Relaxed structures from a DFT study of these cases, among others:
- the (021) surface of ZrSi2 (Cmcm)
- the (001) surface of ZrSi2 (Cmcm)
- the (011) surface of ZrSi2 (Cmcm)
- the (130) surface of ZrSi2 (Cmcm)
- the (131) surface of ZrSi2 (Cmcm)
- the (111) surface of ZrSi2 (Cmcm)
- the (110) surface of ZrSi2 (Cmcm)
- the (010) surface of ZrSi2 (Cmcm)

They can include metastable forms and reference structures, such as a clean host or a free molecule. Learned potentials proposed many of the starting structures, and made any amorphous part.

A slab (10 Si and 6 Zr atoms), relaxed in rev-vdW-DF2 with the first 2 atoms held:
16
Lattice="3.6744 0 0 0 3.6976 0 0 0 33" pbc="T T F"
Si 2.756 0 15.527
Si 0.919 1.849 15.535
Zr 2.754 3.697 6.089
Si 2.755 1.848 8.089
Si 0.917 3.697 8.105
Zr 0.918 1.848 10.298
Si 2.755 3.697 11.012
Si 0.918 0 12.6
Zr 2.756 1.849 13.39
Zr 0.919 0 17.672
Si 2.756 1.849 18.462
Si 0.919 1.849 20.051
Zr 2.756 0 20.765
Si 2.756 1.849 22.957
Si 0.918 3.697 22.973
Zr 0.918 1.848 24.974

A slab (10 Si and 4 Zr atoms), relaxed in rev-vdW-DF2 with the first 2 atoms held:
14
Lattice="3.6744 0 0 0 3.6976 0 0 0 28" pbc="T T F"
Si 2.756 0 13.395
Si 0.919 1.849 13.403
Si 0.917 0 5.967
Si 2.754 1.849 5.966
Zr 0.917 1.849 8.209
Si 2.754 0 8.842
Si 0.918 0 10.469
Zr 2.755 1.849 11.261
Zr 0.919 0 15.537
Si 2.756 1.849 16.328
Si 0.919 1.849 17.955
Zr 2.757 0 18.589
Si 0.919 0 20.832
Si 2.757 1.849 20.83

A slab (10 Si and 6 Zr atoms), relaxed in rev-vdW-DF2 with the first 2 atoms held:
16
Lattice="3.6744 0 0 0 3.6976 0 0 0 31" pbc="T T F"
Si 2.756 0 14.169
Si 0.919 0 15.742
Zr 0.92 0.001 6.174
Si 2.757 1.85 6.547
Si 0.919 1.85 8.262
Zr 2.756 0.001 9.125
Si 0.919 0 11.243
Si 2.756 1.85 11.25
Zr 0.919 1.849 13.406
Zr 2.756 1.849 16.504
Si 2.756 0.001 18.667
Si 0.919 1.85 18.66
Zr 0.919 0.001 20.785
Si 2.756 1.85 21.646
Si 0.919 1.851 23.362
Zr 2.757 0.002 23.734

A slab (10 Si and 4 Zr atoms), relaxed in rev-vdW-DF2 with the first 2 atoms held:
14
Lattice="3.6744 0 0 0 3.6976 0 0 0 30" pbc="T T F"
Si 2.756 0 13.395
Si 0.919 0 14.968
Si 2.752 1.847 5.937
Si 0.915 1.848 7.409
Zr 2.753 3.696 8.35
Si 2.754 1.848 10.455
Si 0.916 3.697 10.487
Zr 0.918 1.849 12.629
Zr 2.756 1.849 15.734
Si 0.919 1.848 17.908
Si 2.756 3.697 17.876
Zr 0.919 3.697 20.012
Si 2.756 1.848 20.954
Si 0.919 1.848 22.425

A slab (8 Si and 4 Zr atoms), relaxed in rev-vdW-DF2 with the first 2 atoms held:
12
Lattice="3.6744 0 0 0 3.6976 0 0 0 27" pbc="T T F"
Si 2.756 0 11.821
Si 0.919 0 13.395
Si 0.922 1.849 6.223
Zr 2.758 0 6.793
Si 0.92 0 8.919
Si 2.756 1.849 8.91
Zr 0.919 1.849 11.059
Zr 2.755 1.849 14.158
Si 2.754 0 16.299
Si 0.918 1.849 16.307
Zr 0.915 0 18.424
Si 2.752 1.849 18.994

A slab (16 Si and 8 Zr atoms), relaxed in rev-vdW-DF2 with the first 6 atoms held:
24
Lattice="3.6976 0 0 -1.8488 7.3947 0 0 0 26" pbc="T T F"
Si 1.849 0.787 11.512
Si 0 3.701 11.512
Zr 1.849 5.834 11.512
Zr 0 1.561 13.349
Si 1.849 3.693 13.349
Si 0 6.608 13.349
Si 0 6.85 5.876
Zr 0 1.53 6.08
Si 1.849 3.645 6.093
Si 1.849 0.781 7.847
Si 0 3.706 7.766
Zr 1.849 5.881 7.784
Zr 0 1.557 9.687
Si 1.849 3.703 9.67
Si 0 6.6 9.66
Si 1.849 0.795 15.201
Si 0 3.691 15.19
Zr 1.849 5.837 15.173
Si 0 6.613 17.013
Zr 0 1.513 17.077
Si 1.849 3.688 17.094
Si 0 3.749 18.768
Zr 1.849 5.864 18.78
Si 1.849 0.544 18.985

A slab (16 Si and 6 Zr atoms), relaxed in rev-vdW-DF2 with the first 4 atoms held:
22
Lattice="3.6744 0 0 0 7.6223 0 0 0 26" pbc="T T F"
Si 2.756 5.834 11.379
Zr 0.919 3.757 11.898
Zr 2.756 0.729 12.655
Si 0.919 6.275 13.174
Si 0.919 5.354 6.313
Si 2.756 1.504 6.475
Si 0.919 0.107 6.87
Si 2.756 4.889 7.866
Zr 0.919 2.836 8.26
Zr 2.756 7.455 9.045
Si 0.919 5.388 9.639
Si 2.756 2.559 10.26
Si 0.919 1.033 10.641
Si 2.756 3.453 13.913
Si 0.919 1.927 14.294
Si 2.756 6.72 14.915
Zr 0.919 4.653 15.509
Zr 2.756 1.651 16.293
Si 0.919 7.22 16.687
Si 2.756 4.378 17.684
Si 0.919 2.981 18.078
Si 2.756 6.754 18.24

A slab (18 Si and 8 Zr atoms), relaxed in rev-vdW-DF2 with the first 4 atoms held:
26
Lattice="3.6744 0 0 0 7.6223 0 0 0 28" pbc="T T F"
Si 0.919 5.378 12.469
Si 2.756 2.558 13.174
Si 0.919 1.032 13.556
Si 2.756 5.834 14.261
Si 2.755 0.515 5.925
Si 0.918 6.72 6.226
Si 2.756 4.085 7.197
Zr 0.918 1.936 7.572
Zr 2.756 6.581 8.395
Si 0.919 4.469 8.835
Si 2.756 1.734 9.531
Si 0.918 0.199 9.934
Si 2.756 4.938 10.692
Zr 0.919 2.855 11.208
Zr 2.756 7.467 11.93
Zr 0.919 3.745 14.801
Zr 2.756 0.736 15.522
Si 0.919 6.275 16.038
Si 2.756 3.392 16.797
Si 0.919 1.856 17.2
Si 2.755 6.745 17.896
Zr 0.919 4.633 18.335
Zr 2.757 1.656 19.16
Si 0.918 7.129 19.534
Si 2.757 4.496 20.506
Si 0.92 3.078 20.805

A slab (16 Si and 8 Zr atoms), relaxed in rev-vdW-DF2 with the first 4 atoms held:
24
Lattice="3.6744 0 0 0 7.6223 0 0 0 27" pbc="T T F"
Si 0.919 5.378 12.088
Si 2.756 2.558 12.793
Si 0.919 1.032 13.174
Si 2.756 5.834 13.879
Si 0.92 7.125 6.026
Si 2.756 4.003 6.8
Zr 0.919 1.933 7.214
Zr 2.756 6.543 8.003
Si 0.919 4.455 8.417
Si 2.756 1.684 9.145
Si 0.919 0.152 9.56
Si 2.756 4.94 10.327
Zr 0.919 2.846 10.815
Zr 2.756 7.473 11.557
Zr 0.919 3.739 14.41
Zr 2.756 0.744 15.152
Si 0.919 6.272 15.641
Si 2.756 3.438 16.408
Si 0.919 1.907 16.822
Si 2.755 6.757 17.55
Zr 0.919 4.669 17.965
Zr 2.756 1.658 18.754
Si 0.918 7.21 19.167
Si 2.753 4.088 19.943

A slab (14 Si and 8 Zr atoms), relaxed in rev-vdW-DF2 with the first 4 atoms held:
22
Lattice="3.6744 0 0 0 7.6223 0 0 0 26" pbc="T T F"
Si 0.919 5.378 11.383
Si 2.756 2.558 12.088
Si 0.919 1.032 12.469
Si 2.756 5.834 13.174
Si 2.756 4.087 6.114
Zr 0.919 2.015 6.595
Zr 2.756 6.554 7.337
Si 0.919 4.471 7.74
Si 2.756 1.698 8.47
Si 0.919 0.164 8.842
Si 2.756 4.954 9.597
Zr 0.919 2.854 10.121
Zr 2.756 7.464 10.842
Zr 0.919 3.747 13.715
Zr 2.756 0.736 14.437
Si 0.919 6.257 14.961
Si 2.756 3.426 15.715
Si 0.919 1.891 16.087
Si 2.756 6.741 16.817
Zr 0.919 4.658 17.22
Zr 2.756 1.576 17.962
Si 0.919 7.126 18.443

A slab (16 Si and 10 Zr atoms), relaxed in rev-vdW-DF2 with the first 4 atoms held:
26
Lattice="3.6744 0 0 0 7.6223 0 0 0 29" pbc="T T F"
Si 2.756 4.937 12.655
Zr 0.919 2.861 13.174
Zr 2.756 7.455 13.932
Si 0.919 5.378 14.451
Zr 0.92 1.041 6.121
Zr 2.756 5.707 6.85
Si 0.919 3.571 7.248
Si 2.756 0.846 7.945
Si 0.919 6.91 8.335
Si 2.757 4.021 8.984
Zr 0.919 1.954 9.62
Zr 2.756 6.561 10.332
Si 0.919 4.48 10.853
Si 2.756 1.648 11.579
Si 0.919 0.125 11.95
Si 2.756 2.566 15.156
Si 0.919 1.044 15.528
Si 2.756 5.833 16.253
Zr 0.919 3.753 16.774
Zr 2.756 0.738 17.487
Si 0.919 6.293 18.122
Si 2.756 3.405 18.771
Si 0.919 1.846 19.161
Si 2.756 6.744 19.858
Zr 0.919 4.608 20.255
Zr 2.756 1.651 20.985

A slab (16 Si and 8 Zr atoms), relaxed in rev-vdW-DF2 with the first 4 atoms held:
24
Lattice="3.6744 0 0 0 7.6223 0 0 0 27" pbc="T T F"
Si 2.756 4.937 11.898
Zr 0.919 2.861 12.417
Zr 2.756 7.455 13.174
Si 0.919 5.378 13.694
Zr 2.756 5.648 6.211
Si 0.918 3.668 6.642
Si 2.756 0.79 6.991
Si 0.918 6.993 7.565
Si 2.756 4.034 8.3
Zr 0.918 1.937 8.824
Zr 2.756 6.577 9.593
Si 0.919 4.498 10.143
Si 2.756 1.662 10.797
Si 0.919 0.14 11.189
Si 2.756 2.553 14.403
Si 0.919 1.031 14.795
Si 2.756 5.818 15.448
Zr 0.919 3.739 15.999
Zr 2.756 0.756 16.768
Si 0.919 6.281 17.292
Si 2.756 3.323 18.028
Si 0.919 1.903 18.601
Si 2.756 6.647 18.95
Zr 0.918 4.667 19.382

A slab (20 Si and 8 Zr atoms), relaxed in rev-vdW-DF2 with the first 4 atoms held:
28
Lattice="3.6976 0 0 -1.8488 8.2573 0 0 0 28" pbc="T T F"
Si 1.849 2.245 12.581
Si 0 7.082 12.933
Si 0 4.856 13.878
Si 0 1.435 14.23
Si 1.849 5.523 5.834
Si 1.848 3.259 6.679
Si 1.849 0.044 7.218
Si 0 4.867 7.426
Zr 0 1.973 8.348
Zr 1.849 6.677 8.581
Si 1.849 3.888 9.347
Si 1.849 0.414 9.58
Si 0 6.491 10.583
Si 0 3.084 10.893
Zr 0 0.339 11.625
Zr 1.849 4.998 11.914
Zr 1.849 6.939 14.897
Zr 1.849 3.341 15.186
Si 1.849 0.596 15.918
Si 0 5.447 16.228
Si 0 3.266 17.231
Si 1.849 8.05 17.464
Zr 1.849 5.261 18.23
Zr 1.849 1.707 18.463
Si 0 7.071 19.385
Si 0 3.636 19.593
Si 0 0.422 20.132
Si 1.849 6.415 20.977

A slab (18 Si and 8 Zr atoms), relaxed in rev-vdW-DF2 with the first 4 atoms held:
26
Lattice="3.6976 0 0 -1.8488 8.2573 0 0 0 28" pbc="T T F"
Si 1.849 2.245 12.229
Si 0 7.082 12.581
Si 0 4.856 13.526
Si 0 1.435 13.878
Si 1.849 3.671 6.278
Si 1.849 0.141 6.897
Si 0 4.784 7.373
Zr 0 2 7.999
Zr 1.849 6.699 8.227
Si 1.849 3.874 9
Si 1.849 0.43 9.246
Si 0 6.496 10.226
Si 0 3.067 10.582
Zr 0 0.343 11.269
Zr 1.849 5 11.562
Zr 1.849 6.937 14.546
Zr 1.849 3.337 14.839
Si 1.849 0.613 15.525
Si 0 5.441 15.882
Si 0 3.25 16.862
Si 1.849 8.064 17.107
Zr 1.849 5.238 17.88
Zr 1.849 1.68 18.109
Si 0 7.154 18.734
Si 0 3.539 19.211
Si 0 0.01 19.829

A slab (16 Si and 8 Zr atoms), relaxed in rev-vdW-DF2 with the first 4 atoms held:
24
Lattice="3.6976 0 0 -1.8488 8.2573 0 0 0 26" pbc="T T F"
Si 1.849 2.245 11.284
Si 0 7.082 11.636
Si 0 4.856 12.581
Si 0 1.435 12.933
Si 1.849 0.17 5.998
Si 0 4.626 6.403
Zr 0 1.958 7.089
Zr 1.848 6.694 7.273
Si 1.848 3.925 7.917
Si 1.849 0.383 8.333
Si 0 6.425 9.247
Si 0 3.063 9.657
Zr 0 0.327 10.329
Zr 1.849 4.981 10.618
Zr 1.849 6.956 13.599
Zr 1.849 3.353 13.888
Si 1.849 0.617 14.56
Si 0 5.513 14.97
Si 0 3.297 15.884
Si 1.849 8.012 16.3
Zr 1.849 5.243 16.944
Zr 1.849 1.722 17.127
Si 0 7.311 17.814
Si 0 3.51 18.219

A slab (18 Si and 10 Zr atoms), relaxed in rev-vdW-DF2 with the first 6 atoms held:
28
Lattice="3.6976 0 0 -1.8488 8.2573 0 0 0 28" pbc="T T F"
Si 0 6.491 12.229
Si 0 3.07 12.581
Zr 0 0.335 13.274
Zr 1.849 4.98 13.53
Si 1.849 2.245 14.223
Si 0 7.082 14.575
Si 0.001 6.251 6.104
Zr 0.001 3.639 6.868
Zr 1.849 8.182 7.026
Si 1.85 5.532 7.63
Si 1.849 1.92 7.74
Si 0 8.087 8.933
Si 0.001 4.708 9.336
Zr 0 1.962 9.931
Zr 1.849 6.63 10.279
Si 1.849 3.865 10.924
Si 1.849 0.471 11.274
Si 0 4.844 15.529
Si 0 1.45 15.88
Zr 1.849 6.942 16.525
Zr 1.849 3.353 16.873
Si 1.849 0.606 17.468
Si 0 5.485 17.871
Si 0 3.394 19.064
Si 1.849 8.039 19.174
Zr 1.849 5.389 19.777
Zr 1.849 1.675 19.936
Si 0 7.321 20.699

A slab (16 Si and 10 Zr atoms), relaxed in rev-vdW-DF2 with the first 6 atoms held:
26
Lattice="3.6976 0 0 -1.8488 8.2573 0 0 0 27" pbc="T T F"
Si 0 6.491 11.537
Si 0 3.07 11.888
Zr 0 0.335 12.581
Zr 1.849 4.98 12.837
Si 1.849 2.245 13.53
Si 0 7.082 13.882
Zr 0 3.689 6.205
Zr 1.849 8.191 6.382
Si 1.849 1.91 6.933
Si 1.849 5.535 7.017
Si 0 8.07 8.222
Si 0 4.747 8.61
Zr 0 1.971 9.215
Zr 1.849 6.645 9.622
Si 1.849 3.869 10.236
Si 1.849 0.481 10.567
Si 0 4.834 14.85
Si 0 1.447 15.183
Zr 1.849 6.929 15.797
Zr 1.849 3.345 16.203
Si 1.849 0.57 16.809
Si 0 5.501 17.195
Si 1.849 8.039 18.402
Si 0 3.406 18.486
Zr 1.849 5.383 19.035
Zr 1.849 1.627 19.214

A slab (16 Si and 8 Zr atoms), relaxed in rev-vdW-DF2 with the first 6 atoms held:
24
Lattice="3.6976 0 0 -1.8488 8.2573 0 0 0 26" pbc="T T F"
Si 0 6.491 11.28
Si 0 3.07 11.632
Zr 0 0.335 12.325
Zr 1.849 4.98 12.581
Si 1.849 2.245 13.274
Si 0 7.082 13.626
Zr 0 0.107 6.185
Si 1.85 5.705 6.733
Si 1.849 1.999 6.855
Si 0 8.099 8.005
Si 0 4.745 8.151
Zr 0 1.98 8.972
Zr 1.849 6.662 9.36
Si 1.849 3.909 9.95
Si 1.849 0.501 10.341
Si 0 4.814 14.565
Si 0 1.406 14.956
Zr 1.849 6.91 15.546
Zr 1.849 3.335 15.934
Si 1.848 0.571 16.754
Si 0 5.474 16.902
Si 0 3.317 18.051
Si 1.848 7.868 18.173
Zr 1.849 5.209 18.722

A slab (18 Si and 10 Zr atoms), relaxed in rev-vdW-DF2 with the first 6 atoms held:
28
Lattice="3.6744 0 0 0 9.2436 0 0 0 26" pbc="T T F"
Si 2.756 6.292 11.717
Zr 2.756 9.107 11.916
Si 2.756 2.85 11.987
Si 0.919 1.592 12.93
Zr 0.919 4.579 13.001
Si 0.919 7.395 13.2
Si 2.756 7.635 5.909
Zr 2.756 4.71 6.181
Si 0.919 6.499 6.902
Zr 0.919 0.107 7.139
Si 0.919 2.982 7.314
Si 2.756 4.044 8.74
Si 2.756 0.707 8.944
Zr 2.756 6.896 8.935
Si 0.919 8.665 9.912
Zr 0.919 2.368 10.081
Si 0.919 5.205 10.249
Si 2.756 8.482 14.668
Zr 2.756 2.074 14.836
Si 2.756 5.02 15.005
Si 0.919 3.735 15.974
Zr 0.919 6.79 15.982
Si 0.919 0.398 16.177
Si 2.756 1.461 17.603
Zr 2.756 4.336 17.778
Si 2.756 7.187 18.014
Zr 0.919 8.976 18.736
Si 0.919 6.052 19.009

A slab (20 Si and 10 Zr atoms), relaxed in rev-vdW-DF2 with the first 6 atoms held:
30
Lattice="3.6744 0 0 0 9.2436 0 0 0 27" pbc="T T F"
Si 0.919 8.617 11.916
Zr 0.919 2.361 11.987
Si 0.919 5.176 12.186
Si 2.756 6.292 13.66
Si 2.756 2.85 13.93
Zr 2.756 9.107 13.86
Si 0.919 0.764 6.24
Zr 0.919 7.202 6.154
Si 0.918 3.266 6.32
Si 2.756 1.795 7.654
Zr 2.756 4.645 7.911
Si 2.756 7.727 7.891
Si 0.919 6.418 8.869
Zr 0.919 0.128 9.063
Si 0.919 2.976 9.252
Si 2.756 4.07 10.659
Zr 2.756 6.883 10.869
Si 2.756 0.626 10.985
Si 0.919 1.598 14.861
Zr 0.919 4.584 14.977
Si 0.919 7.397 15.187
Si 2.756 8.491 16.594
Zr 2.756 2.095 16.783
Si 2.756 5.049 16.977
Zr 0.918 6.822 17.935
Si 0.919 3.739 17.956
Si 0.919 0.428 18.193
Si 2.756 8.2 19.526
Si 2.756 1.458 19.607
Zr 2.756 4.263 19.692

A slab (18 Si and 8 Zr atoms), relaxed in rev-vdW-DF2 with the first 6 atoms held:
26
Lattice="3.6744 0 0 0 9.2436 0 0 0 27" pbc="T T F"
Si 0.919 8.617 11.646
Zr 0.919 2.361 11.717
Si 0.919 5.176 11.916
Si 2.756 6.292 13.39
Zr 2.756 9.107 13.59
Si 2.756 2.85 13.66
Si 0.919 2.935 6.407
Si 2.756 7.55 7.502
Si 2.756 1.874 7.569
Zr 2.756 4.679 7.761
Si 0.919 6.499 8.583
Zr 0.919 0.123 8.751
Si 0.919 3.019 9.046
Si 2.756 4.109 10.438
Zr 2.756 6.9 10.611
Si 2.756 0.619 10.691
Si 0.919 1.605 14.615
Zr 0.919 4.568 14.696
Si 0.919 7.359 14.868
Si 2.756 8.448 16.26
Zr 2.756 2.101 16.556
Si 2.756 4.968 16.723
Zr 0.919 6.789 17.545
Si 0.919 0.35 17.738
Si 0.919 3.917 17.804
Si 2.756 8.532 18.9

A slab (20 Si and 10 Zr atoms), relaxed in rev-vdW-DF2 with the first 6 atoms held:
30
Lattice="3.6744 0 0 0 9.2436 0 0 0 27" pbc="T T F"
Si 2.756 4.073 11.916
Zr 2.756 6.888 12.115
Si 2.756 0.632 12.186
Si 0.919 8.617 13.13
Zr 0.919 2.361 13.2
Si 0.919 5.176 13.4
Si 2.757 9.026 6.048
Si 2.756 5.31 6.055
Zr 2.756 2.451 6.36
Si 0.919 4.262 7.122
Zr 0.919 7.151 7.263
Si 0.919 0.705 7.464
Si 2.756 1.872 9.001
Zr 2.756 4.687 9.144
Si 2.756 7.687 9.161
Si 0.919 6.43 10.128
Zr 0.919 0.139 10.271
Si 0.919 2.967 10.442
Si 2.756 6.282 14.874
Zr 2.756 9.111 15.045
Si 2.756 2.819 15.188
Si 0.919 1.562 16.155
Zr 0.919 4.562 16.172
Si 0.919 7.377 16.315
Si 2.756 8.546 17.852
Zr 2.756 2.1 18.053
Si 2.756 4.989 18.194
Zr 0.919 6.8 18.956
Si 0.919 0.225 19.267
Si 0.919 3.94 19.261

A slab (24 Si and 10 Zr atoms), relaxed in rev-vdW-DF2 with the first 8 atoms held:
34
Lattice="5.2128 0 0 -1.3114 7.5087 0 0 0 28" pbc="T T F"
Si 0.877 4.7 11.911
Si 3.484 4.708 11.912
Si 4.795 1.611 12.69
Zr 2.189 2.373 12.824
Zr -0.417 6.582 13.566
Si 2.189 7.344 13.7
Si 3.5 4.248 14.478
Si 0.894 4.255 14.479
Si 1.257 1.352 6.07
Si 3.724 5.391 6.944
Si 1.011 5.795 6.973
Si 4.746 2.449 7.305
Zr 2.167 3.301 7.708
Si 3.407 0.694 8.291
Zr 0.815 0.031 8.474
Si 0.858 5.167 9.364
Si 3.452 5.161 9.376
Si 2.206 2.004 10.078
Zr -0.413 2.805 10.23
Zr 2.161 7.063 11.002
Si 0.867 0.302 11.136
Si 2.216 1.145 15.254
Zr 4.824 1.893 15.389
Zr 2.185 6.15 16.16
Si -0.435 6.951 16.312
Si 0.914 3.788 17.026
Si 3.532 3.794 17.014
Zr 2.267 1.415 17.916
Si 4.888 0.751 18.099
Zr -0.396 5.654 18.683
Si 2.238 6.505 19.086
Si 0.761 3.161 19.417
Si 3.261 3.564 19.447
Si 1.827 0.094 20.321

A slab (22 Si and 10 Zr atoms), relaxed in rev-vdW-DF2 with the first 8 atoms held:
32
Lattice="5.2128 0 0 -1.3114 7.5087 0 0 0 26" pbc="T T F"
Si 0.877 4.7 11.134
Si 3.484 4.708 11.135
Si 4.795 1.611 11.913
Zr 2.189 2.373 12.047
Zr -0.417 6.582 12.789
Si 2.189 7.344 12.923
Si 3.5 4.248 13.7
Si 0.894 4.255 13.702
Si 3.518 5.547 6.197
Si 0.924 5.679 6.212
Si 4.757 2.473 6.623
Zr 2.156 3.283 6.953
Si 3.41 0.624 7.365
Zr 0.818 0.033 7.682
Si 3.459 5.147 8.608
Si 0.861 5.151 8.603
Si 2.223 1.966 9.283
Zr -0.419 2.801 9.473
Zr 2.169 7.064 10.208
Si 0.875 0.304 10.354
Si 2.208 1.142 14.482
Zr 4.816 1.891 14.628
Zr 2.191 6.154 15.363
Si -0.451 6.989 15.553
Si 0.911 3.804 16.232
Si 3.526 3.808 16.228
Zr 2.266 1.413 17.154
Si 4.887 0.822 17.47
Zr -0.383 5.672 17.882
Si 2.228 6.482 18.213
Si 0.848 3.276 18.623
Si 3.468 3.407 18.638

A slab (22 Si and 12 Zr atoms), relaxed in rev-vdW-DF2 with the first 6 atoms held:
34
Lattice="5.2128 0 0 -1.3114 7.5087 0 0 0 27" pbc="T T F"
Zr 2.172 7.034 12.01
Si 0.877 0.288 12.144
Si 0.877 4.7 12.921
Si 3.484 4.708 12.923
Si 4.795 1.611 13.7
Zr 2.189 2.373 13.835
Si 2.177 2.842 5.864
Zr -0.469 3.651 6.273
Si 0.788 1.192 6.789
Zr 3.41 0.467 6.994
Si 0.848 5.591 7.739
Si 3.445 5.61 7.725
Si 4.767 2.438 8.583
Zr 2.142 3.227 8.7
Zr -0.448 7.503 9.43
Si 3.461 0.72 9.603
Si 0.86 5.148 10.311
Si 3.462 5.151 10.305
Si 2.163 2.065 11.14
Zr -0.447 2.815 11.273
Zr -0.404 6.593 14.571
Si 2.198 7.343 14.704
Si 0.9 4.257 15.539
Si 3.503 4.26 15.533
Si 2.213 1.179 16.241
Zr 4.81 1.904 16.414
Zr 2.221 6.18 17.144
Si -0.404 6.97 17.261
Si 0.917 3.798 18.12
Si 3.515 3.816 18.105
Zr 2.265 1.431 18.85
Si 4.886 0.707 19.055
Zr -0.381 5.756 19.571
Si 2.185 6.566 19.98

A slab (20 Si and 12 Zr atoms), relaxed in rev-vdW-DF2 with the first 6 atoms held:
32
Lattice="5.2128 0 0 -1.3114 7.5087 0 0 0 27" pbc="T T F"
Zr 2.172 7.034 11.875
Si 0.877 0.288 12.01
Si 0.877 4.7 12.787
Si 3.484 4.708 12.789
Si 4.795 1.611 13.566
Zr 2.189 2.373 13.7
Zr -0.461 3.759 6.237
Si 0.879 1.42 6.691
Zr 3.46 0.474 6.887
Si 0.884 5.604 7.596
Si 3.41 5.621 7.612
Si 4.776 2.445 8.446
Zr 2.168 3.242 8.585
Zr -0.452 7.502 9.286
Si 3.46 0.718 9.474
Si 0.863 5.153 10.194
Si 3.476 5.153 10.19
Si 2.167 2.06 11.007
Zr -0.434 2.819 11.137
Zr -0.418 6.589 14.439
Si 2.194 7.348 14.569
Si 0.885 4.255 15.386
Si 3.498 4.255 15.382
Si 2.213 1.181 16.102
Zr 4.813 1.905 16.29
Zr 2.194 6.166 16.99
Si -0.414 6.962 17.13
Si 0.952 3.787 17.964
Si 3.476 3.803 17.979
Zr 2.212 1.425 18.689
Si 4.793 0.479 18.884
Zr -0.392 5.648 19.339

A slab (20 Si and 10 Zr atoms), relaxed in rev-vdW-DF2 with the first 6 atoms held:
30
Lattice="5.2128 0 0 -1.3114 7.5087 0 0 0 26" pbc="T T F"
Zr 2.172 7.034 11.134
Si 0.877 0.288 11.268
Si 0.877 4.7 12.046
Si 3.484 4.708 12.047
Si 4.795 1.611 12.824
Zr 2.189 2.373 12.959
Si 0.848 1.276 6.042
Zr 3.435 0.411 6.162
Si 0.832 5.568 6.964
Si 3.442 5.57 6.975
Si 4.705 2.625 7.412
Zr 2.111 3.235 7.825
Zr 0.86 0.011 8.581
Si 3.495 0.797 8.723
Si 0.866 5.162 9.458
Si 3.449 5.154 9.463
Si 2.166 2.056 10.256
Zr -0.432 2.821 10.348
Zr -0.42 6.587 13.745
Si 2.196 7.352 13.837
Si 3.495 4.246 14.634
Si 0.912 4.254 14.63
Si 2.178 1.102 15.37
Zr 4.813 1.889 15.511
Zr 2.251 6.174 16.267
Si -0.343 6.783 16.68
Si 0.92 3.838 17.119
Si 3.53 3.841 17.127
Zr 2.238 1.489 17.93
Si 4.824 0.623 18.05

A slab (22 Si and 12 Zr atoms), relaxed in rev-vdW-DF2 with the first 6 atoms held:
34
Lattice="5.2128 0 0 -3.9343 8.3646 0 0 0 27" pbc="T T F"
Zr 0.861 2.7 12.606
Si -0.45 5.384 12.551
Si 2.172 0.206 12.761
Si 4.779 0.199 12.757
Zr 2.156 6.069 12.912
Si 3.467 3.385 12.967
Si 0.89 7.311 6.078
Zr 3.511 1.271 6.243
Si -0.535 7.69 7.9
Zr 0.783 5.167 8.025
Si -0.44 2.642 8.12
Si 2.107 2.638 8.125
Si -1.861 5.777 8.166
Zr 0.824 0.116 8.357
Si -3.054 6.52 10.192
Zr -1.771 3.939 10.318
Si -0.453 1.427 10.449
Si 2.161 1.42 10.435
Si 0.833 4.584 10.648
Zr -0.457 7.268 10.604
Zr 3.474 1.501 14.914
Si 2.184 4.185 14.87
Si -1.743 7.342 15.069
Si 0.856 7.349 15.083
Zr -0.425 4.83 15.2
Si 0.858 2.249 15.326
Zr 0.915 0.288 17.161
Si -0.335 2.993 17.352
Si -1.756 6.127 17.398
Si 0.91 6.131 17.393
Zr 2.233 3.602 17.493
Si 3.552 1.08 17.618
Zr -0.495 7.498 19.275
Si 2.127 1.459 19.44

A slab (28 Si and 14 Zr atoms), relaxed in rev-vdW-DF2 with the first 6 atoms held:
42
Lattice="5.2128 0 0 -3.9343 8.3646 0 0 0 28" pbc="T T F"
Si -3.073 6.603 12.912
Zr -1.762 3.918 12.967
Si -0.45 1.424 13.123
Si 2.156 1.417 13.119
Si 0.845 4.603 13.329
Zr -0.467 7.287 13.274
Si 3.448 1.87 5.816
Si -0.476 5.041 6.222
Si 2.09 5.046 6.222
Zr 0.755 7.593 6.178
Si -1.857 8.351 6.213
Zr 0.817 2.549 6.429
Si 0.828 0.603 8.261
Zr -1.802 6.397 8.356
Si -0.474 3.877 8.48
Si 2.116 3.867 8.479
Zr 3.416 1.352 8.633
Si 0.803 7 8.728
Si -0.491 7.826 10.604
Zr 0.824 5.139 10.691
Si -0.474 2.635 10.801
Si 2.14 2.637 10.798
Zr 0.836 0.133 10.966
Si -1.782 5.823 11.015
Si -0.447 5.382 15.227
Zr 0.869 2.708 15.276
Si 2.179 0.206 15.441
Si 4.778 0.204 15.444
Si 3.475 3.379 15.637
Zr 2.16 6.067 15.551
Si 2.18 4.205 17.513
Zr 3.5 1.489 17.608
Si -1.756 7.329 17.762
Si 0.866 7.338 17.763
Zr -0.428 4.808 17.886
Si 0.876 2.238 17.981
Zr 0.887 0.292 19.813
Si -0.373 2.855 20.029
Si -1.754 6.164 20.02
Si 0.892 6.159 20.021
Zr 2.227 3.613 20.064
Si 3.469 0.971 20.426

A slab (26 Si and 12 Zr atoms), relaxed in rev-vdW-DF2 with the first 6 atoms held:
38
Lattice="5.2128 0 0 -3.9343 8.3646 0 0 0 27" pbc="T T F"
Si -3.073 6.603 12.706
Zr -1.762 3.918 12.761
Si -0.45 1.424 12.916
Si 2.156 1.417 12.912
Si 0.845 4.603 13.123
Zr -0.467 7.287 13.068
Si 2.336 4.827 6.139
Si 2.209 0.277 6.211
Zr 0.854 2.623 6.283
Si -0.344 5.123 6.255
Si 0.719 0.549 8.001
Si 0.711 6.926 8.14
Zr -1.859 6.421 8.157
Si -0.504 3.809 8.349
Si 2.108 3.819 8.365
Zr 3.385 1.334 8.5
Si -0.432 7.737 10.313
Zr 0.813 5.163 10.465
Si -0.467 2.617 10.636
Si 2.137 2.637 10.637
Zr 0.872 0.126 10.756
Si -1.795 5.827 10.805
Si -0.434 5.378 15.024
Zr 0.833 2.715 15.073
Si 2.172 0.224 15.193
Si 4.782 0.203 15.192
Zr 2.172 6.042 15.363
Si 3.416 3.469 15.515
Zr 3.533 1.507 17.329
Si -1.725 7.396 17.48
Si 0.876 7.386 17.464
Si 2.273 4.28 17.689
Zr -0.37 4.784 17.671
Si 0.987 2.292 17.827
Zr 0.852 0.218 19.546
Si -0.503 2.564 19.618
Si -1.885 6.083 19.574
Si 0.648 6.379 19.689
